Relaxed surfaces of Ti5Al2N2C (R3m)

Miller indices refer to the conventional cell with roughly a = 3.0 Å, c = 47.9 Å. A slab's termination, or an adsorbate's site, needn't be the most stable one. Unless it was free, the lattice is the bulk crystal's, which may come from another functional.

A (01-12) slab (8 Al, 4 C, 8 N and 20 Ti atoms), relaxed in r2SCAN with the first 18 atoms held:
40
Lattice="3.0116 0 0 0 16.1152 0 0 0 26.6668" pbc="T T F"
Ti 0 6.395 11.048
N 1.506 0.78 11.313
Al 0 10.915 11.538
N 1.506 7.455 12.037
Ti 0 15.544 12.041
Al 0 3.991 12.536
C 1.506 14.184 12.767
Ti 0 8.503 13.025
Ti 1.506 1.681 13.16
Ti 0 12.985 13.512
Ti 1.506 6.113 13.641
N 0 0.499 13.906
Al 1.506 10.634 14.131
N 0 7.174 14.63
Ti 1.506 15.262 14.633
Al 1.506 3.71 15.129
C 0 13.902 15.36
Ti 1.506 8.222 15.618
Al 0 4.55 7.604
Ti 1.506 2.237 8.158
Ti 1.506 6.688 8.625
N 0 1.015 8.669
N 0 7.822 9.4
Ti 1.506 15.903 9.533
Al 1.506 4.284 10.029
C 0 14.475 10.091
Ti 1.506 8.754 10.45
Ti 0 2.013 10.599
Ti 1.506 13.329 10.851
Ti 0 1.341 15.761
Ti 1.506 12.679 16.116
Ti 0 5.862 16.211
N 1.506 0.245 16.534
Al 0 10.368 16.651
Ti 0 14.953 17.153
N 1.506 6.797 17.259
Ti 0 7.926 18.037
C 1.506 13.707 18.053
Ti 0 12.47 18.617
Al 1.506 10.067 19.025

A (0001) slab (2 Al, 1 C, 2 N and 5 Ti atoms), relaxed in r2SCAN with the first 3 atoms held:
10
Lattice="3.0116 0 0 -1.5058 2.6081 0 0 0 28.4504" pbc="T T F"
Ti 1.506 0.869 12.095
Al 0 1.739 14.324
Ti 1.506 0.869 16.553
Ti 0 0 7.369
C 1.506 0.869 8.438
Ti 0 1.739 9.741
N 0 0 11.001
N 0 0 17.705
Ti 0 1.739 18.875
Al 1.506 0.869 21.082

A (01-15) slab (10 Al, 5 C, 10 N and 25 Ti atoms), relaxed in r2SCAN with the first 21 atoms held:
50
Lattice="3.0116 0 0 1.5058 16.6004 0 0 0 28.4738" pbc="T T F"
C 3.012 13.769 11.688
Ti 1.506 12.469 12.236
Al 3.012 3.055 12.384
N 1.506 6.554 12.433
Al 3.012 10.05 12.48
Ti 1.506 0.676 12.64
N 1.506 15.992 13.192
Ti 3.012 7.435 13.573
Ti 3.012 14.543 13.7
Ti 1.506 4.979 13.807
C 1.506 13.086 14.205
Ti 3.012 11.786 14.753
Al 1.506 2.372 14.901
N 3.012 5.871 14.95
Al 1.506 9.367 14.998
Ti 1.506 16.594 15.157
N 3.012 15.309 15.709
Ti 1.506 6.752 16.09
Ti 1.506 13.86 16.217
Ti 3.012 4.296 16.324
C 3.012 12.403 16.722
Al 3.012 4.317 7.583
Ti 1.506 1.965 7.786
N 3.012 0.677 8.1
Ti 3.012 15.936 8.761
Ti 1.506 6.246 8.93
C 1.506 14.449 9.098
Ti 3.012 13.203 9.675
N 3.012 7.209 9.881
Al 1.506 3.697 9.963
Al 1.506 10.75 10.09
Ti 3.012 1.368 10.157
N 1.506 0.036 10.674
Ti 1.506 8.06 11.011
Ti 1.506 15.222 11.205
Ti 3.012 5.619 11.322
Ti 1.506 11.091 17.297
Al 3.012 1.684 17.389
N 1.506 5.184 17.441
Al 3.012 8.698 17.49
Ti 3.012 15.848 17.673
N 1.506 14.657 18.271
Ti 3.012 6.097 18.589
Ti 3.012 13.17 18.668
Ti 1.506 3.659 18.82
C 1.506 11.811 19.365
Ti 3.012 10.496 19.728
Al 1.506 8.122 19.905
N 3.012 4.419 20.007
Ti 1.506 5.44 20.831

A (10-11) slab (8 Al, 4 C, 8 N and 20 Ti atoms), relaxed in r2SCAN with the first 18 atoms held:
40
Lattice="3.0116 0 0 -1.5058 16.0447 0 0 0 27.231" pbc="T T F"
N 1.506 8.194 11.507
N 1.506 1.49 11.871
Ti 0 13.89 12.068
Ti 0 9.388 12.313
Al 0 4.856 12.558
Ti 0 0.274 12.807
Al 1.506 11.67 13.059
Ti 1.506 7.129 13.306
Ti 1.506 2.678 13.547
C 0 15.094 13.744
N 0 8.336 14.111
N 0 1.631 14.475
Ti 1.506 14.031 14.673
Ti 1.506 9.53 14.917
Al 1.506 4.998 15.163
Ti 1.506 0.415 15.411
Al 0 11.811 15.664
Ti 0 7.271 15.91
Al 0 4.588 7.612
Ti 1.506 6.865 8.278
Ti 1.506 2.392 8.531
N 0 8.11 8.848
N 0 1.273 9.239
Ti 1.506 9.201 9.733
Al 1.506 4.728 10.044
Ti 1.506 0.189 10.304
Al 0 11.449 10.564
Ti 0 6.978 10.73
Ti 0 2.589 10.968
C 1.506 14.955 11.114
Ti 0 2.776 16.169
C 1.506 15.271 16.358
N 1.506 8.377 16.776
N 1.506 1.828 17.107
Ti 0 14.162 17.315
Ti 0 9.622 17.37
Ti 0 0.553 17.95
Al 1.506 11.863 18.145
C 0 15.529 19.07
Ti 1.506 14.373 19.68

A (01-18) slab (10 Al, 5 C, 10 N and 25 Ti atoms), relaxed in r2SCAN with the first 18 atoms held:
50
Lattice="3.0116 0 0 0 17.4656 0 0 0 26.7841" pbc="T T F"
C 1.506 7.635 11.305
Al 1.506 3.84 11.553
Ti 0 6.269 11.66
Ti 0 16.096 12.135
Ti 1.506 1.095 12.257
Ti 1.506 10.968 12.752
Al 0 13.359 12.842
N 0 9.617 13.113
Ti 1.506 8.111 13.407
N 1.506 16.815 13.394
C 0 6.596 13.697
Al 0 2.801 13.945
Ti 1.506 5.231 14.052
Ti 1.506 15.058 14.527
Ti 0 0.057 14.649
Ti 0 9.93 15.144
Al 1.506 12.32 15.234
N 1.506 8.579 15.506
Ti 0 0.53 7.599
Ti 1.506 12.929 8.125
Al 0 15.248 8.174
N 0 11.609 8.258
N 1.506 1.395 8.56
Ti 1.506 10.192 8.718
C 0 8.674 8.838
Ti 1.506 7.361 9.233
Al 0 4.871 9.288
Ti 0 2.073 9.815
Ti 1.506 17.064 9.757
Ti 0 12.008 10.392
Al 1.506 14.369 10.509
N 1.506 10.618 10.71
N 0 0.381 11.015
Ti 0 9.142 11.037
Ti 0 7.051 15.778
N 0 15.773 15.771
C 1.506 5.574 16.113
Al 1.506 1.797 16.306
Ti 0 4.187 16.476
Ti 0 14.084 16.981
Ti 1.506 16.553 17.021
Ti 1.506 8.828 17.514
Al 0 11.266 17.526
N 0 7.573 17.949
Ti 1.506 6.051 18.135
N 1.506 14.764 18.236
Al 0 0.899 18.603
C 0 4.606 18.627
Ti 1.506 3.255 18.796
Ti 0 15.639 19.193
